Relaxed point defects in Ba2CaO3 (P-3m1)

Each is one defect in a periodic cell, named by the atoms that it adds and removes. Nearby atoms may have rearranged, and its site needn't be the most stable one. Unless it was free, the lattice is the bulk crystal's, which may come from another functional.

One interstitial Ag atom (AgBa18Ca9O27), relaxed in r2SCAN with the lattice free:
55
Lattice="-5.8044 -9.6058 -0.049 0 19.2116 0.0979 -5.8044 3.1568 -9.2891" pbc="T T T"
Ca -9.784 -3.244 -9.276
Ca -5.803 3.299 -9.164
Ca -7.626 6.361 -9.227
O -7.95 -2.049 -7.998
O -9.839 1.062 -7.98
O -7.664 4.302 -7.966
O -5.803 7.446 -7.955
O -9.46 7.557 -7.949
O -7.572 10.668 -7.931
O -9.746 13.908 -7.917
O -5.803 13.883 -7.948
O -5.803 1.308 -7.79
Ba -9.654 5.341 -6.372
Ba -7.79 2.141 -6.288
Ba -7.756 14.947 -6.323
Ba -5.803 5.321 -6.21
Ba -7.686 8.517 -6.176
Ba -3.92 8.517 -6.176
Ba -9.62 11.746 -6.239
Ba -5.803 11.742 -6.201
Ba -5.803 18.117 -6.25
O -7.755 -6.431 -4.694
O -7.732 -0.037 -4.705
O -5.803 15.97 -4.712
O -5.803 3.175 -4.645
O -7.732 6.387 -4.586
O -3.874 6.387 -4.586
O -3.851 12.781 -4.596
O -3.874 19.175 -4.607
O -5.803 9.592 -4.481
Ba -5.803 -5.391 -3.09
Ba -7.686 -2.166 -3.114
Ba -3.92 -2.166 -3.114
Ba -5.803 1.03 -3.08
Ba -3.815 4.21 -3.003
Ba -1.986 13.816 -2.954
Ba -1.952 1.009 -2.918
Ba -5.803 7.445 -2.943
Ba -3.85 10.615 -2.869
O -5.803 5.043 -1.501
O -4.034 -4.318 -1.36
O -5.803 -7.532 -1.342
O -2.146 -1.207 -1.342
O -5.803 -1.096 -1.335
O -3.942 2.048 -1.325
O -1.767 5.288 -1.311
O -3.655 8.399 -1.293
O -1.86 11.654 -1.276
Ca -3.98 -0.011 -0.064
Ca -5.803 3.051 -0.127
Ca -5.803 -3.206 -0.025
Ca -2.652 -3.206 -0.025
Ag -5.803 6.4 0.024
Ca -3.149 6.4 0.024
Ca -1.822 9.595 -0.015
